Relaxed surfaces of ScAl3C3 (P63/mmc)

Miller indices refer to the conventional cell with roughly a = 3.4 Å, c = 16.8 Å. A slab's termination, or an adsorbate's site, needn't be the most stable one. Unless it was free, the lattice is the bulk crystal's, which may come from another functional.

A (0001) slab (6 Al, 6 C and 2 Sc atoms), relaxed in r2SCAN with the first 6 atoms held:
14
Lattice="3.346 0 0 -1.673 2.8977 0 0 0 29.6064" pbc="T T F"
Sc 0 0 11.63
C 0 1.932 13.084
Al 1.673 0.966 13.796
C 1.673 0.966 15.811
Al 0 1.932 15.811
Al 1.673 0.966 17.825
Al 1.673 0.966 7.259
C 0 1.932 7.445
Al 0 1.932 9.436
C 1.673 0.966 10.284
C 0 1.932 18.584
Sc 0 0 19.951
C 1.673 0.966 21.621
Al 0 1.932 22.084

A (10-10) slab (24 Al, 24 C and 8 Sc atoms), relaxed in r2SCAN:
56
Lattice="3.346 0 0 0 16.7211 0 0 0 27.4569" pbc="T T F"
C 1.673 12.541 7.48
Al 1.673 10.607 7.683
Al 1.673 14.475 7.683
C 0 9.791 8.434
Al 0 12.541 8.414
C 0 15.291 8.434
Sc 1.673 0.046 9.436
Sc 1.673 8.315 9.436
C 0 1.481 10.368
Al 0 4.18 10.384
C 0 6.879 10.368
Al 0 10.521 10.36
C 0 12.541 10.387
Al 0 14.56 10.36
Al 1.673 2.156 11.287
C 1.673 4.18 11.263
Al 1.673 6.205 11.287
C 1.673 9.775 11.299
Al 1.673 12.541 11.331
C 1.673 15.307 11.299
Sc 0 0.029 12.292
Sc 0 8.331 12.292
Al 1.673 4.18 13.232
Al 1.673 10.519 13.234
Al 1.673 14.563 13.234
C 1.673 1.468 13.261
C 1.673 6.892 13.261
C 1.673 12.541 13.269
Al 0 2.158 14.223
C 0 4.18 14.188
Al 0 6.203 14.223
C 0 9.829 14.196
Al 0 12.541 14.224
C 0 15.253 14.196
Sc 1.673 8.39 15.165
Sc 1.673 16.692 15.165
Al 0 4.18 16.126
C 0 1.414 16.158
C 0 6.946 16.158
Al 0 10.516 16.17
C 0 12.541 16.194
Al 0 14.565 16.17
Al 1.673 2.161 17.097
C 1.673 4.18 17.07
Al 1.673 6.2 17.097
C 1.673 9.842 17.089
Al 1.673 12.541 17.073
C 1.673 15.24 17.089
Sc 0 8.406 18.021
Sc 0 16.675 18.021
C 1.673 1.43 19.022
Al 1.673 4.18 19.043
C 1.673 6.931 19.022
Al 0 2.246 19.774
Al 0 6.114 19.774
C 0 4.18 19.977

A (20-21) slab (48 Al, 48 C and 16 Sc atoms), relaxed in r2SCAN with the first 51 atoms held:
112
Lattice="3.346 0 0 1.673 33.5676 0 0 0 28.4796" pbc="T T F"
C 1.673 14.794 11.709
Al 3.346 26.812 11.78
Al 1.673 18.399 12.021
C 3.346 28.819 11.954
Sc 3.346 7.829 12.075
Al 3.346 30.826 12.128
C 1.673 20.406 12.195
C 1.673 0.865 12.441
Al 1.673 22.414 12.369
Al 1.673 3.581 12.676
C 1.673 26.019 12.681
Sc 3.346 16.158 12.796
C 1.673 6.297 12.911
Al 1.673 28.736 12.917
Al 1.673 9.903 13.224
C 1.673 31.452 13.152
C 1.673 11.91 13.398
Al 3.346 1.49 13.464
Sc 3.346 24.488 13.518
C 3.346 3.498 13.638
Al 1.673 13.918 13.572
Al 3.346 5.505 13.812
C 1.673 17.523 13.884
C 3.346 9.111 14.125
Al 1.673 20.24 14.12
Sc 3.346 32.817 14.24
Al 3.346 11.827 14.36
C 1.673 22.956 14.355
C 3.346 14.543 14.595
Al 1.673 26.562 14.667
C 1.673 28.569 14.841
Al 3.346 18.149 14.908
Sc 1.673 7.579 14.962
Al 1.673 30.576 15.015
C 3.346 20.156 15.082
C 3.346 0.614 15.328
Al 3.346 22.164 15.256
Al 3.346 3.331 15.563
C 3.346 25.769 15.568
Sc 1.673 15.908 15.683
C 3.346 6.047 15.798
Al 3.346 28.486 15.804
C 3.346 31.202 16.039
Al 3.346 9.653 16.111
C 3.346 11.66 16.285
Al 1.673 1.24 16.351
Sc 1.673 24.238 16.405
C 1.673 3.247 16.525
Al 3.346 13.667 16.459
Al 1.673 5.255 16.699
C 3.346 17.273 16.771
C 1.673 12.419 7.644
Al 1.673 10.471 7.671
Al 1.673 14.334 8.021
C 3.346 9.574 8.346
Al 3.346 12.339 8.574
Sc 3.346 33.373 8.716
C 3.346 15.089 8.841
Al 1.673 27.062 9.075
C 1.673 29.015 9.055
Sc 1.673 8.06 9.219
Al 1.673 30.911 9.369
C 3.346 0.944 9.567
C 3.346 26.291 9.79
Al 3.346 4.353 9.855
C 3.346 6.427 10.009
Sc 1.673 16.477 9.959
Al 3.346 28.843 9.991
C 3.346 31.722 10.222
Al 3.346 10.158 10.34
Al 1.673 1.777 10.528
C 3.346 12.159 10.53
C 1.673 3.791 10.632
Al 3.346 14.174 10.688
Sc 1.673 24.657 10.724
Al 1.673 5.835 10.997
C 3.346 17.895 10.991
C 1.673 9.3 11.177
Al 3.346 20.259 11.285
Sc 1.673 33.085 11.423
Al 1.673 12.124 11.484
C 3.346 23.251 11.509
C 1.673 8.771 16.893
Al 3.346 20.154 17.03
Al 1.673 11.946 17.194
C 3.346 22.589 17.247
Sc 1.673 32.522 17.275
C 1.673 14.09 17.452
Al 3.346 26.257 17.642
Sc 3.346 7.387 17.77
Al 1.673 17.942 17.775
C 3.346 28.235 17.794
Al 3.346 30.394 17.868
C 1.673 19.898 17.956
C 1.673 0.451 18.231
Al 1.673 21.909 18.162
C 1.673 25.265 18.396
Al 1.673 3.037 18.48
Sc 3.346 15.648 18.534
Al 1.673 28.693 18.617
C 1.673 5.846 18.66
C 1.673 30.679 18.678
Al 3.346 1.118 19.106
Sc 3.346 23.988 19.224
Al 3.346 4.963 19.336
C 3.346 3.029 19.423
C 1.673 16.896 19.585
Al 1.673 19.858 19.931
C 1.673 22.311 20.163
Al 3.346 17.736 20.418
C 3.346 19.602 20.849
Al 3.346 21.56 20.891

A (10-11) slab (24 Al, 24 C and 8 Sc atoms), relaxed in r2SCAN with the first 21 atoms held:
56
Lattice="3.346 0 0 1.673 16.9704 0 0 0 26.533" pbc="T T F"
C 1.673 8.845 11.135
C 1.673 0.278 11.611
Al 1.673 11.532 11.601
Sc 3.346 7.248 11.839
Al 1.673 2.964 12.077
C 1.673 14.219 12.067
C 1.673 5.651 12.542
Al 3.346 0.814 12.685
C 3.346 2.799 13.029
Al 1.673 9.217 13.16
Sc 3.346 15.486 13.266
Al 3.346 4.785 13.373
C 1.673 11.202 13.504
Al 1.673 13.187 13.848
C 3.346 8.351 13.991
Al 3.346 11.037 14.456
C 1.673 16.753 14.466
Sc 1.673 6.753 14.694
Al 3.346 2.47 14.932
C 3.346 13.724 14.922
C 3.346 5.156 15.398
Al 1.673 10.21 7.713
C 1.673 12.131 7.794
Sc 3.346 16.474 7.79
Al 1.673 14.063 8.118
C 3.346 9.216 8.295
Al 3.346 12.117 8.739
C 3.346 0.557 8.761
Sc 1.673 7.716 9.024
C 3.346 14.633 9.155
Al 3.346 3.973 9.337
C 3.346 6.006 9.682
Al 1.673 1.332 9.775
C 1.673 3.327 10.051
Al 3.346 9.718 10.312
Sc 1.673 15.977 10.473
Al 1.673 5.341 10.604
C 3.346 11.686 10.651
Al 3.346 13.657 11.008
Al 1.673 0.323 15.531
C 1.673 2.31 15.85
Al 3.346 8.675 16.1
Al 1.673 4.286 16.213
Sc 1.673 14.939 16.253
C 3.346 10.633 16.409
C 1.673 7.669 16.749
Al 3.346 12.766 16.679
Al 1.673 10.993 17.277
C 3.346 16.315 17.325
Sc 3.346 6.28 17.484
C 1.673 12.968 17.512
Al 1.673 1.972 17.798
C 1.673 4.638 18.233
Al 1.673 16.929 18.246
C 3.346 1.82 18.733
Al 3.346 3.748 18.856

A (10-10) slab (36 Al, 36 C and 12 Sc atoms), relaxed in r2SCAN:
84
Lattice="6.6921 0 0 0 16.7211 0 0 0 24.5592" pbc="T T F"
C 1.676 12.535 7.507
C 5.022 12.535 7.507
Al 1.655 10.618 7.673
Al 5.044 10.62 7.682
Al 1.698 14.449 7.682
Al 5.001 14.452 7.673
C 0.005 9.781 8.425
C 3.347 9.858 8.446
C 0.001 15.212 8.446
C 3.351 15.288 8.425
Al 3.349 12.463 8.455
Al 0.003 12.606 8.455
Sc 1.64 8.361 9.418
Sc 5.059 8.382 9.431
Sc 1.713 16.687 9.431
Sc 4.986 16.708 9.418
C 3.331 1.228 10.344
Al 0.007 3.596 10.329
Al 3.353 4.752 10.329
C 6.677 7.121 10.344
C 0.003 1.566 10.353
C 3.349 6.782 10.353
Al 0.048 10.539 10.359
Al 3.308 10.544 10.39
Al 3.394 14.531 10.359
Al 6.654 14.525 10.39
C 0.004 12.528 10.451
C 3.35 12.541 10.451
C 1.677 4.181 11.088
C 5.023 4.167 11.088
Al 4.874 2.11 11.205
Al 1.528 6.239 11.205
Al 1.813 2.127 11.262
Al 5.159 6.221 11.262
C 1.682 9.75 11.299
C 5.026 9.887 11.306
C 1.68 15.182 11.306
C 5.028 15.319 11.299
Al 5.022 12.361 11.408
Al 1.676 12.709 11.408
Sc 0.003 8.354 12.254
Sc 3.349 8.354 12.254
Sc 0.003 16.715 12.254
Sc 3.349 16.715 12.254
Al 5.021 4 13.1
Al 1.675 4.348 13.1
C 1.669 1.389 13.208
C 5.018 1.527 13.202
C 1.672 6.822 13.202
C 5.015 6.959 13.208
Al 1.538 10.487 13.245
Al 4.884 14.582 13.245
Al 5.17 10.47 13.303
Al 1.824 14.599 13.303
C 1.675 12.541 13.42
C 5.021 12.528 13.42
Al 0.044 2.183 14.118
Al 3.303 2.178 14.148
C 0.001 4.181 14.057
C 3.347 4.168 14.057
Al 3.39 6.165 14.118
Al 6.649 6.17 14.148
C 0.02 9.588 14.163
C 3.348 9.926 14.155
Al 3.344 11.957 14.179
Al 6.69 13.112 14.179
C 0.002 15.143 14.155
C 3.367 15.481 14.163
Sc 1.711 0.001 15.09
Sc 4.985 0.022 15.077
Sc 1.639 8.326 15.077
Sc 5.057 8.347 15.09
C 3.346 1.42 16.083
C 0.004 1.497 16.062
Al 0.002 4.103 16.053
Al 3.348 4.245 16.053
C 0 6.928 16.083
C 3.35 6.851 16.062
Al 1.696 2.257 16.835
Al 5 2.26 16.826
Al 1.654 6.089 16.826
Al 5.042 6.091 16.835
C 1.675 4.174 17.001
C 5.021 4.174 17.001

A (10-10) slab with H added as an adsorbate (36 Al, 36 C, 1 H and 12 Sc atoms), relaxed in r2SCAN with the first 56 atoms held:
85
Lattice="6.6921 0 0 0 16.7211 0 0 0 24.5592" pbc="T T F"
C 1.676 12.535 6.257
C 5.022 12.535 6.257
Al 1.655 10.618 6.423
Al 5.044 10.62 6.432
Al 1.698 14.449 6.432
Al 5.001 14.452 6.423
C 0.005 9.781 7.175
C 3.347 9.858 7.196
Al 3.349 12.463 7.205
Al 0.003 12.606 7.205
C 0.001 15.212 7.196
C 3.351 15.288 7.175
Sc 1.64 8.361 8.168
Sc 5.059 8.382 8.181
Sc 1.713 16.687 8.181
Sc 4.986 16.708 8.168
C 3.331 1.228 9.094
C 0.003 1.566 9.103
Al 0.007 3.596 9.079
Al 3.353 4.752 9.079
C 3.349 6.782 9.103
C 6.677 7.121 9.094
Al 0.048 10.539 9.109
Al 3.308 10.544 9.14
Al 3.394 14.531 9.109
Al 6.654 14.525 9.14
C 0.004 12.528 9.201
C 3.35 12.541 9.201
C 1.677 4.181 9.838
C 5.023 4.167 9.838
Al 1.813 2.127 10.012
Al 4.874 2.11 9.955
Al 1.528 6.239 9.955
Al 5.159 6.221 10.012
C 1.682 9.75 10.049
C 5.028 15.319 10.049
C 5.026 9.887 10.056
C 1.68 15.182 10.056
Al 5.022 12.361 10.158
Al 1.676 12.709 10.158
Sc 0.003 8.354 11.004
Sc 3.349 8.354 11.004
Sc 0.003 16.715 11.004
Sc 3.349 16.715 11.004
Al 5.021 4 11.85
Al 1.675 4.348 11.85
C 1.669 1.389 11.958
C 5.018 1.527 11.952
C 1.672 6.822 11.952
C 5.015 6.959 11.958
Al 1.538 10.487 11.995
Al 4.884 14.582 11.995
Al 5.17 10.47 12.053
Al 1.824 14.599 12.053
C 1.675 12.541 12.17
C 5.021 12.528 12.17
Al 0.044 2.171 12.837
C 0.009 4.181 12.842
C 3.339 4.165 12.84
Al 3.391 6.176 12.836
Al 3.304 2.17 12.894
Al 6.646 6.176 12.895
C 0.018 9.592 12.919
C 3.347 9.926 12.927
Al 3.344 11.961 12.928
Al 6.69 13.109 12.928
C 0.004 15.143 12.927
C 3.366 15.478 12.918
Sc 4.991 0.004 13.799
Sc 1.643 8.373 13.779
Sc 5.056 8.36 13.815
Sc 1.714 16.683 13.796
C 3.354 1.381 14.839
C 6.68 1.606 14.82
Al 6.645 3.977 14.817
Al 3.397 4.366 14.815
C 3.367 6.741 14.819
C 6.684 6.965 14.838
Al 1.73 2.193 15.481
Al 1.62 6.152 15.47
Al 4.947 2.247 15.599
Al 5.094 6.097 15.604
C 1.676 4.175 15.783
C 5.02 4.171 15.832
H 1.678 4.181 16.887

A (10-10) slab with H added as an adsorbate (36 Al, 36 C, 1 H and 12 Sc atoms), relaxed in r2SCAN with the first 56 atoms held:
85
Lattice="6.6921 0 0 0 16.7211 0 0 0 24.5592" pbc="T T F"
C 1.676 12.535 6.257
C 5.022 12.535 6.257
Al 1.655 10.618 6.423
Al 5.044 10.62 6.432
Al 1.698 14.449 6.432
Al 5.001 14.452 6.423
C 0.005 9.781 7.175
C 3.347 9.858 7.196
Al 3.349 12.463 7.205
Al 0.003 12.606 7.205
C 0.001 15.212 7.196
C 3.351 15.288 7.175
Sc 1.64 8.361 8.168
Sc 5.059 8.382 8.181
Sc 1.713 16.687 8.181
Sc 4.986 16.708 8.168
C 3.331 1.228 9.094
C 0.003 1.566 9.103
Al 0.007 3.596 9.079
Al 3.353 4.752 9.079
C 3.349 6.782 9.103
C 6.677 7.121 9.094
Al 0.048 10.539 9.109
Al 3.308 10.544 9.14
Al 3.394 14.531 9.109
Al 6.654 14.525 9.14
C 0.004 12.528 9.201
C 3.35 12.541 9.201
C 1.677 4.181 9.838
C 5.023 4.167 9.838
Al 1.813 2.127 10.012
Al 4.874 2.11 9.955
Al 1.528 6.239 9.955
Al 5.159 6.221 10.012
C 1.682 9.75 10.049
C 5.028 15.319 10.049
C 5.026 9.887 10.056
C 1.68 15.182 10.056
Al 5.022 12.361 10.158
Al 1.676 12.709 10.158
Sc 0.003 8.354 11.004
Sc 3.349 8.354 11.004
Sc 0.003 16.715 11.004
Sc 3.349 16.715 11.004
Al 5.021 4 11.85
Al 1.675 4.348 11.85
C 1.669 1.389 11.958
C 5.018 1.527 11.952
C 1.672 6.822 11.952
C 5.015 6.959 11.958
Al 1.538 10.487 11.995
Al 4.884 14.582 11.995
Al 5.17 10.47 12.053
Al 1.824 14.599 12.053
C 1.675 12.541 12.17
C 5.021 12.528 12.17
C 0.001 4.18 12.806
C 3.347 4.169 12.806
Al 0.043 2.178 12.864
Al 3.304 2.17 12.906
Al 3.388 6.169 12.872
Al 6.649 6.172 12.905
C 0.02 9.559 12.903
C 3.347 9.9 12.897
Al 3.344 11.972 12.924
C 0.001 15.259 12.877
C 3.366 15.496 12.911
Al 6.69 13.034 13.22
Sc 1.642 8.344 13.833
Sc 5.052 8.362 13.845
Sc 1.683 16.699 13.835
Sc 5.012 16.715 13.823
C 3.345 1.439 14.835
C 0.004 1.529 14.813
Al 0.002 4.078 14.802
Al 3.348 4.231 14.8
C 3.35 6.85 14.811
C 0 6.923 14.833
H 6.691 12.67 14.779
Al 1.702 2.254 15.596
Al 4.993 2.256 15.586
Al 1.652 6.087 15.576
Al 5.043 6.089 15.586
C 1.675 4.174 15.754
C 5.021 4.174 15.753

A (10-10) slab with H added as an adsorbate (36 Al, 36 C, 1 H and 12 Sc atoms), relaxed in r2SCAN with the first 56 atoms held:
85
Lattice="6.6921 0 0 0 16.7211 0 0 0 24.5592" pbc="T T F"
C 1.676 12.535 6.257
C 5.022 12.535 6.257
Al 1.655 10.618 6.423
Al 5.044 10.62 6.432
Al 1.698 14.449 6.432
Al 5.001 14.452 6.423
C 0.005 9.781 7.175
C 3.347 9.858 7.196
Al 3.349 12.463 7.205
Al 0.003 12.606 7.205
C 0.001 15.212 7.196
C 3.351 15.288 7.175
Sc 1.64 8.361 8.168
Sc 5.059 8.382 8.181
Sc 1.713 16.687 8.181
Sc 4.986 16.708 8.168
C 3.331 1.228 9.094
C 0.003 1.566 9.103
Al 0.007 3.596 9.079
Al 3.353 4.752 9.079
C 3.349 6.782 9.103
C 6.677 7.121 9.094
Al 0.048 10.539 9.109
Al 3.308 10.544 9.14
Al 3.394 14.531 9.109
Al 6.654 14.525 9.14
C 0.004 12.528 9.201
C 3.35 12.541 9.201
C 1.677 4.181 9.838
C 5.023 4.167 9.838
Al 1.813 2.127 10.012
Al 4.874 2.11 9.955
Al 1.528 6.239 9.955
Al 5.159 6.221 10.012
C 1.682 9.75 10.049
C 5.028 15.319 10.049
C 5.026 9.887 10.056
C 1.68 15.182 10.056
Al 5.022 12.361 10.158
Al 1.676 12.709 10.158
Sc 0.003 8.354 11.004
Sc 3.349 8.354 11.004
Sc 0.003 16.715 11.004
Sc 3.349 16.715 11.004
Al 5.021 4 11.85
Al 1.675 4.348 11.85
C 1.669 1.389 11.958
C 5.018 1.527 11.952
C 1.672 6.822 11.952
C 5.015 6.959 11.958
Al 1.538 10.487 11.995
Al 4.884 14.582 11.995
Al 5.17 10.47 12.053
Al 1.824 14.599 12.053
C 1.675 12.541 12.17
C 5.021 12.528 12.17
C 0.003 4.162 12.837
C 3.348 4.179 12.806
Al 0.045 2.175 12.862
Al 3.299 2.194 12.886
Al 3.391 6.178 12.855
Al 6.647 6.181 12.853
C 0.019 9.584 12.929
C 3.348 9.923 12.913
Al 3.344 11.952 12.927
Al 6.69 13.109 12.931
C 0.003 15.149 12.931
C 3.365 15.481 12.916
Sc 4.941 0.015 13.762
Sc 1.652 8.331 13.794
Sc 5.048 8.351 13.813
Sc 1.762 16.716 13.781
C 3.347 1.451 14.834
Al 3.349 4.275 14.786
Al 0.003 4.413 14.826
C 0.001 6.786 14.833
C 3.351 6.88 14.821
C 0.004 1.438 14.934
H 0.003 0.367 15.256
Al 1.719 2.316 15.584
Al 4.978 2.316 15.577
Al 1.71 6.136 15.619
Al 4.987 6.135 15.626
C 1.681 4.207 15.753
C 5.017 4.205 15.752

A (10-10) slab (36 Al, 36 C and 12 Sc atoms), relaxed in HSE06+D4 with the first 56 atoms held:
84
Lattice="6.6921 0 0 0 16.7211 0 0 0 24.5592" pbc="T T F"
C 1.676 12.535 6.257
C 5.022 12.535 6.257
Al 1.655 10.618 6.423
Al 5.044 10.62 6.432
Al 1.698 14.449 6.432
Al 5.001 14.452 6.423
C 0.005 9.781 7.175
C 3.347 9.858 7.196
Al 3.349 12.463 7.205
Al 0.003 12.606 7.205
C 0.001 15.212 7.196
C 3.351 15.288 7.175
Sc 1.64 8.361 8.168
Sc 5.059 8.382 8.181
Sc 1.713 16.687 8.181
Sc 4.986 16.708 8.168
C 3.331 1.228 9.094
C 0.003 1.566 9.103
Al 0.007 3.596 9.079
Al 3.353 4.752 9.079
C 3.349 6.782 9.103
C 6.677 7.121 9.094
Al 0.048 10.539 9.109
Al 3.308 10.544 9.14
Al 3.394 14.531 9.109
Al 6.654 14.525 9.14
C 0.004 12.528 9.201
C 3.35 12.541 9.201
C 1.677 4.181 9.838
C 5.023 4.167 9.838
Al 1.813 2.127 10.012
Al 4.874 2.11 9.955
Al 1.528 6.239 9.955
Al 5.159 6.221 10.012
C 1.682 9.75 10.049
C 5.028 15.319 10.049
C 5.026 9.887 10.056
C 1.68 15.182 10.056
Al 5.022 12.361 10.158
Al 1.676 12.709 10.158
Sc 0.003 8.354 11.004
Sc 3.349 8.354 11.004
Sc 0.003 16.715 11.004
Sc 3.349 16.715 11.004
Al 5.021 4 11.85
Al 1.675 4.348 11.85
C 1.669 1.389 11.958
C 5.018 1.527 11.952
C 1.672 6.822 11.952
C 5.015 6.959 11.958
Al 1.538 10.487 11.995
Al 4.884 14.582 11.995
Al 5.17 10.47 12.053
Al 1.824 14.599 12.053
C 1.675 12.541 12.17
C 5.021 12.528 12.17
Al 0.044 2.187 12.844
C 0.001 4.181 12.782
C 3.347 4.167 12.782
Al 3.39 6.161 12.844
Al 3.303 2.181 12.877
Al 6.649 6.167 12.877
C 0.02 9.575 12.899
C 3.348 9.925 12.891
Al 3.344 11.95 12.903
Al 6.69 13.119 12.903
C 0.002 15.145 12.891
C 3.366 15.494 12.899
Sc 1.714 0.011 13.814
Sc 4.981 0.033 13.799
Sc 1.635 8.315 13.799
Sc 5.06 8.337 13.814
C 3.346 1.418 14.802
C 0.004 1.501 14.777
Al 0.002 4.097 14.762
Al 3.348 4.251 14.762
C 3.35 6.847 14.777
C 0 6.931 14.802
Al 1.698 2.264 15.532
Al 4.998 2.267 15.522
Al 1.652 6.081 15.522
Al 5.044 6.084 15.532
C 1.675 4.174 15.702
C 5.021 4.174 15.702

A (10-10) slab with H added as an adsorbate (36 Al, 36 C, 1 H and 12 Sc atoms), relaxed in HSE06+D4 with the first 56 atoms held:
85
Lattice="6.6921 0 0 0 16.7211 0 0 0 24.5592" pbc="T T F"
C 1.676 12.535 6.257
C 5.022 12.535 6.257
Al 1.655 10.618 6.423
Al 5.044 10.62 6.432
Al 1.698 14.449 6.432
Al 5.001 14.452 6.423
C 0.005 9.781 7.175
C 3.347 9.858 7.196
Al 3.349 12.463 7.205
Al 0.003 12.606 7.205
C 0.001 15.212 7.196
C 3.351 15.288 7.175
Sc 1.64 8.361 8.168
Sc 5.059 8.382 8.181
Sc 1.713 16.687 8.181
Sc 4.986 16.708 8.168
C 3.331 1.228 9.094
C 0.003 1.566 9.103
Al 0.007 3.596 9.079
Al 3.353 4.752 9.079
C 3.349 6.782 9.103
C 6.677 7.121 9.094
Al 0.048 10.539 9.109
Al 3.308 10.544 9.14
Al 3.394 14.531 9.109
Al 6.654 14.525 9.14
C 0.004 12.528 9.201
C 3.35 12.541 9.201
C 1.677 4.181 9.838
C 5.023 4.167 9.838
Al 1.813 2.127 10.012
Al 4.874 2.11 9.955
Al 1.528 6.239 9.955
Al 5.159 6.221 10.012
C 1.682 9.75 10.049
C 5.028 15.319 10.049
C 5.026 9.887 10.056
C 1.68 15.182 10.056
Al 5.022 12.361 10.158
Al 1.676 12.709 10.158
Sc 0.003 8.354 11.004
Sc 3.349 8.354 11.004
Sc 0.003 16.715 11.004
Sc 3.349 16.715 11.004
Al 5.021 4 11.85
Al 1.675 4.348 11.85
C 1.669 1.389 11.958
C 5.018 1.527 11.952
C 1.672 6.822 11.952
C 5.015 6.959 11.958
Al 1.538 10.487 11.995
Al 4.884 14.582 11.995
Al 5.17 10.47 12.053
Al 1.824 14.599 12.053
C 1.675 12.541 12.17
C 5.021 12.528 12.17
Al 0.045 2.175 12.812
C 0.009 4.184 12.817
C 3.339 4.163 12.816
Al 3.391 6.171 12.813
Al 3.305 2.172 12.871
Al 6.645 6.174 12.873
C 0.018 9.578 12.907
C 3.347 9.921 12.914
Al 3.344 11.956 12.902
Al 6.69 13.115 12.903
C 0.004 15.148 12.914
C 3.366 15.491 12.908
Sc 4.989 0.016 13.769
Sc 1.638 8.362 13.751
Sc 5.058 8.35 13.787
Sc 1.718 16.692 13.768
C 3.353 1.379 14.81
C 6.678 1.613 14.786
Al 6.643 3.967 14.777
Al 3.398 4.37 14.777
C 3.366 6.737 14.784
C 6.684 6.971 14.809
Al 1.731 2.203 15.425
Al 1.617 6.141 15.411
Al 4.944 2.255 15.545
Al 5.096 6.089 15.55
C 1.674 4.174 15.736
C 5.021 4.172 15.787
H 1.675 4.182 16.839
